Relaxed point defects in YSbSe3 (R3m)

Each is one defect in a periodic cell, named by the atoms that it adds and removes. Nearby atoms may have rearranged, and its site needn't be the most stable one. Unless it was free, the lattice is the bulk crystal's, which may come from another functional.

Y in place of one Se atom (Sb10Se29Y11, charge +3), loosely relaxed in r2SCAN+rVV10:
50
Lattice="-10.1837 3.5277 0 -4.0735 -4.7036 -9.6023 -6.1102 -5.8796 9.6023" pbc="T T T"
Se -12.203 -2.291 -8.055
Se -8.171 -2.346 -8.126
Y -12.23 -0.009 -6.576
Se -14.216 -3.46 -5.229
Se -10.114 -3.526 -5.196
Se -6.057 -3.548 -5.206
Sb -8.065 -4.763 -3.754
Sb -16.292 -4.658 -3.78
Sb -12.232 -4.643 -3.787
Sb -14.09 -1.069 -3.785
Sb -10.046 -1.274 -3.692
Sb -6.06 -1.226 -3.749
Se -18.338 -5.89 -1.811
Se -10.238 -5.932 -1.754
Se -4.102 -2.363 -1.752
Se -8.217 -2.313 -1.761
Se -14.234 -5.869 -1.73
Se -6.098 -5.913 -1.712
Se -12.239 -2.349 -1.737
Se -10.165 1.145 -1.729
Y -16.239 -7.097 -0.093
Y -8.16 -6.996 -0.091
Y -10.221 3.475 -0.09
Y -12.266 -7.026 0.079
Y -6.101 -3.556 0.09
Y -14.221 -3.507 0.059
Y -10.21 -3.534 0.087
Y -12.21 -0.013 0.09
Y -8.152 -0.048 0.078
Y -4.103 -0.023 0.076
Se -10.133 -8.285 1.533
Se -16.354 -4.745 1.532
Se -12.24 -4.728 1.547
Se -8.168 -4.744 1.479
Se -14.265 -1.192 1.534
Se -10.179 -1.185 1.533
Se -6.127 -1.192 1.528
Se -1.998 -1.147 1.468
Se -8.184 -2.313 4.342
Se -14.271 -5.961 4.408
Se -10.152 -5.881 4.419
Se -6.187 -5.897 4.427
Se -12.248 -2.324 4.354
Se -4.047 -2.324 4.352
Sb -6.161 -3.473 5.826
Sb -10.235 -3.426 5.791
Sb -14.29 -3.541 5.856
Sb -8.206 -6.953 5.964
Se -8.137 -4.713 7.8
Se -12.265 -4.73 7.868

Y in place of one Se atom (Sb10Se29Y11, charge +5), loosely relaxed in r2SCAN+rVV10:
50
Lattice="-10.1837 3.5277 0 -4.0735 -4.7036 -9.6023 -6.1102 -5.8796 9.6023" pbc="T T T"
Se -12.231 -2.174 -8.259
Y -10.255 -1.026 -6.672
Se -14.342 -3.483 -5.357
Se -6.107 -3.522 -5.26
Se -10.193 -3.449 -5.094
Se -12.385 0.119 -5.132
Sb -16.428 -4.638 -4.007
Sb -12.414 -4.698 -3.849
Sb -8.08 -4.709 -3.817
Sb -14.319 -1.19 -3.757
Sb -6.026 -1.234 -3.655
Sb -10.171 -1.249 -3.295
Se -14.323 -5.696 -1.898
Se -6.104 -5.766 -1.78
Se -18.6 -5.732 -1.827
Se -10.305 -5.863 -1.75
Se -12.286 -2.296 -1.689
Se -8.237 -2.338 -1.696
Se -4.179 -2.342 -1.74
Se -10.262 1.166 -1.705
Y -16.439 -7.022 -0.53
Y -12.482 -6.86 -0.197
Y -8.095 -6.847 -0.249
Y -0.131 -0.113 -0.15
Y -4.162 0.009 0.01
Y -10.261 -3.529 0.145
Y -14.257 -3.446 0.093
Y -8.181 -0.013 0.109
Y -6.152 -3.487 0.174
Y -12.283 0.043 0.161
Se -14.453 -8.088 1.295
Se -16.455 -4.727 1.272
Se -12.311 -4.776 1.537
Se -8.224 -4.791 1.514
Se -10.232 -1.146 1.548
Se -2.064 -1.025 1.499
Se -14.319 -1.151 1.588
Se -6.145 -1.103 1.564
Se -12.358 -2.334 4.226
Se -4.164 -2.265 4.236
Se -10.244 -5.902 4.345
Se -6.239 -5.826 4.312
Se -8.302 -2.285 4.252
Se -14.285 -5.847 4.562
Sb -10.325 -3.49 5.672
Sb -14.4 -3.425 5.76
Sb -6.263 -3.414 5.752
Sb -8.196 -6.938 5.861
Se -12.316 -4.797 7.77
Se -8.182 -4.594 7.871

Y in place of one Se atom (Sb10Se29Y11, charge -1), loosely relaxed in r2SCAN+rVV10:
50
Lattice="-10.1837 3.5277 0 -4.0735 -4.7036 -9.6023 -6.1102 -5.8796 9.6023" pbc="T T T"
Se -12.163 -2.26 -8.008
Se -10.231 -3.39 -5.259
Se -6.044 -3.451 -5.231
Se -14.28 -3.419 -5.196
Se -12.151 0.108 -5.186
Sb -8.154 -4.763 -3.895
Sb -12.333 -4.576 -3.899
Sb -14.283 -1.216 -3.835
Sb -10.206 -1.161 -3.742
Sb -5.957 -1.208 -3.659
Se -6.172 -5.716 -1.767
Se -12.105 -2.207 -1.769
Se -14.241 -5.982 -1.744
Se -10.142 -5.774 -1.706
Se -4.045 -2.255 -1.654
Se -8.117 -2.167 -1.638
Se -10.18 1.252 -1.605
Se -18.267 -5.84 -1.544
Y -14.272 -3.497 -0.493
Y -12.198 -7.076 -0.002
Y -8.147 -6.92 0.015
Y -10.095 -3.408 0.016
Y -6.153 -3.448 0.026
Y -16.218 -7.049 0.137
Y -12.131 0.09 0.083
Y -10.121 -10.484 0.161
Y -8.123 0.062 0.2
Y -4.013 0.059 0.166
Se -12.264 -4.596 1.315
Se -16.145 -4.543 1.394
Se -14.226 -1.237 1.37
Se -10.118 -8.092 1.537
Se -8.134 -4.627 1.545
Se -14.164 -8.151 1.608
Se -10.204 -1.137 1.583
Se -6.064 -1.149 1.572
Se -1.99 -1.14 1.592
Y -14.108 -3.447 3.014
Sb -3.898 -2.364 4.185
Se -8.282 -2.228 4.389
Se -10.108 -5.898 4.453
Se -14.148 -5.824 4.596
Se -6.002 -5.83 4.645
Se -12.243 -2.212 4.773
Sb -5.883 -3.226 5.815
Sb -10.1 -3.475 5.931
Sb -8.113 -7.056 5.993
Sb -14.108 -3.312 6.384
Se -12.178 -4.672 8.018
Se -8.151 -4.717 7.983

Y in place of one Se atom (Sb10Se29Y11, charge -3), loosely relaxed in r2SCAN+rVV10:
50
Lattice="-10.1837 3.5277 0 -4.0735 -4.7036 -9.6023 -6.1102 -5.8796 9.6023" pbc="T T T"
Se -12.209 -2.346 -8.121
Y -12.166 -0.007 -6.615
Se -14.233 -3.806 -5.255
Se -8.045 -6.967 -5.175
Se -10.222 -3.513 -5.19
Se -6.209 -3.384 -5.212
Sb -13.875 -0.74 -4.256
Sb -10.464 -1.05 -3.873
Sb -16.183 -4.707 -3.784
Sb -12.258 -4.707 -3.779
Sb -8.101 -4.618 -3.684
Sb -6.186 -1.178 -3.668
Se -18.33 -5.886 -1.706
Se -14.233 -5.877 -1.704
Se -10.186 -5.867 -1.653
Se -6.088 -5.863 -1.695
Se -12.182 -2.414 -1.698
Se -10.142 1.143 -1.683
Se -8.145 -2.404 -1.612
Se -4.235 -2.248 -1.486
Y -16.239 -7.085 -0.073
Y -8.116 -6.967 -0.077
Y -0.073 -0.046 -0.105
Y -14.194 -3.457 -0.014
Y -12.268 0.024 -0.021
Y -12.23 -7.051 0.052
Y -10.19 -3.542 0.105
Y -8.167 -0.082 0.051
Y -6.103 -3.493 0.162
Y -4.091 -0.026 0.162
Se -10.13 -8.265 1.506
Se -14.285 -8.153 1.523
Se -16.268 -4.7 1.469
Se -12.264 -4.713 1.523
Se -14.198 -1.198 1.526
Se -10.221 -1.166 1.49
Se -1.962 -1.179 1.534
Se -8.16 -4.778 1.574
Se -6.166 -1.13 1.66
Se -10.37 -5.931 4.355
Se -14.349 -5.839 4.428
Se -5.88 -5.72 4.368
Se -8.124 -2.478 4.403
Se -12.168 -2.423 4.416
Sb -8.345 -7.563 5.348
Sb -10.162 -3.646 5.836
Sb -6.026 -3.572 5.841
Sb -14.309 -3.489 5.832
Se -8.162 -4.659 7.945
Se -12.222 -4.72 7.956

Y in place of one Se atom (Sb10Se29Y11, charge +2, atomic moments summing to 0.6 μB), loosely relaxed in r2SCAN+rVV10:
50
Lattice="-10.1837 3.5277 0 -4.0735 -4.7036 -9.6023 -6.1102 -5.8796 9.6023" pbc="T T T"
Se -8.191 -2.343 -8.105
Se -12.237 -2.278 -8.044
Y -12.262 0.024 -6.526
Se -6.062 -3.564 -5.219
Se -14.248 -3.539 -5.226
Se -10.124 -3.538 -5.176
Sb -14.107 -1.149 -3.889
Sb -16.304 -4.696 -3.765
Sb -8.092 -4.793 -3.739
Sb -12.225 -4.671 -3.744
Sb -10.022 -1.252 -3.686
Sb -5.996 -1.251 -3.75
Se -18.348 -5.886 -1.776
Se -4.1 -2.361 -1.776
Se -8.228 -2.304 -1.762
Se -10.223 -5.862 -1.722
Se -6.107 -5.917 -1.708
Se -14.262 -5.848 -1.708
Se -12.247 -2.359 -1.728
Se -10.168 1.149 -1.741
Y -16.259 -7.084 -0.054
Y -8.164 -6.972 -0.068
Y -4.084 -0.003 0.032
Y -12.281 -7.017 0.088
Y -14.225 -3.498 0.073
Y -10.222 -3.519 0.104
Y -6.087 -3.533 0.052
Y -12.218 0 0.053
Y -8.159 -0.028 0.072
Se -10.14 -8.26 1.543
Se -8.15 -4.706 1.48
Se -14.268 -1.162 1.519
Se -10.189 -1.15 1.527
Se -6.116 -1.173 1.497
Se -2.016 -1.148 1.46
Se -16.367 -4.723 1.554
Se -12.248 -4.694 1.57
Se -14.259 -5.951 4.414
Se -10.149 -5.9 4.374
Se -6.115 -5.843 4.382
Se -12.228 -2.356 4.378
Se -8.176 -2.343 4.38
Se -4.059 -2.344 4.378
Sb -8.111 -7.167 5.681
Sb -14.262 -3.543 5.85
Sb -10.188 -3.501 5.836
Sb -6.183 -3.531 5.885
Se -12.269 -4.707 7.866
Se -8.137 -4.585 7.888
Y -6.18 -5.903 9.505

Sb in place of one Se atom (Sb11Se29Y10, charge -1), relaxed in r2SCAN+rVV10:
50
Lattice="-10.1837 3.5277 0 -4.0735 -4.7036 -9.6023 -6.1102 -5.8796 9.6023" pbc="T T T"
Se -12.215 -2.361 -8.15
Se -8.163 -2.346 -8.103
Sb -12.228 -0.006 -5.648
Se -14.26 -3.557 -5.232
Se -10.185 -3.57 -5.226
Se -6.147 -3.513 -5.223
Sb -10.236 -1.16 -3.867
Sb -14.205 -1.141 -3.848
Sb -16.286 -4.674 -3.723
Sb -12.221 -4.695 -3.743
Sb -8.135 -4.692 -3.696
Sb -6.131 -1.192 -3.731
Se -10.177 1.172 -1.758
Se -18.345 -5.881 -1.746
Se -14.269 -5.865 -1.742
Se -10.201 -5.876 -1.734
Se -6.166 -5.926 -1.702
Se -12.22 -2.361 -1.747
Se -8.089 -2.397 -1.701
Se -4.069 -2.347 -1.748
Y -16.282 -7.061 0.024
Y -8.145 -7.045 0.049
Y -14.24 -3.509 0.036
Y -12.205 -0.001 0.025
Y -8.142 -0.032 0.024
Y -4.054 -0.001 0.043
Y -0.015 -0.01 0.006
Y -12.235 -7.037 0.073
Y -10.168 -3.527 0.051
Y -6.091 -3.547 0.058
Se -10.19 -8.241 1.483
Se -16.277 -4.709 1.48
Se -12.213 -4.674 1.498
Se -8.139 -4.709 1.513
Se -14.217 -1.176 1.497
Se -10.168 -1.171 1.485
Se -6.09 -1.174 1.481
Se -2.02 -1.178 1.487
Se -14.239 -5.869 4.365
Se -10.223 -5.871 4.377
Se -6.082 -5.862 4.365
Se -12.21 -2.353 4.407
Se -8.146 -2.361 4.396
Se -4.072 -2.344 4.414
Sb -8.159 -7.116 5.744
Sb -14.269 -3.533 5.843
Sb -10.179 -3.549 5.874
Sb -6.124 -3.543 5.88
Se -12.221 -4.706 7.853
Se -8.151 -4.619 7.903
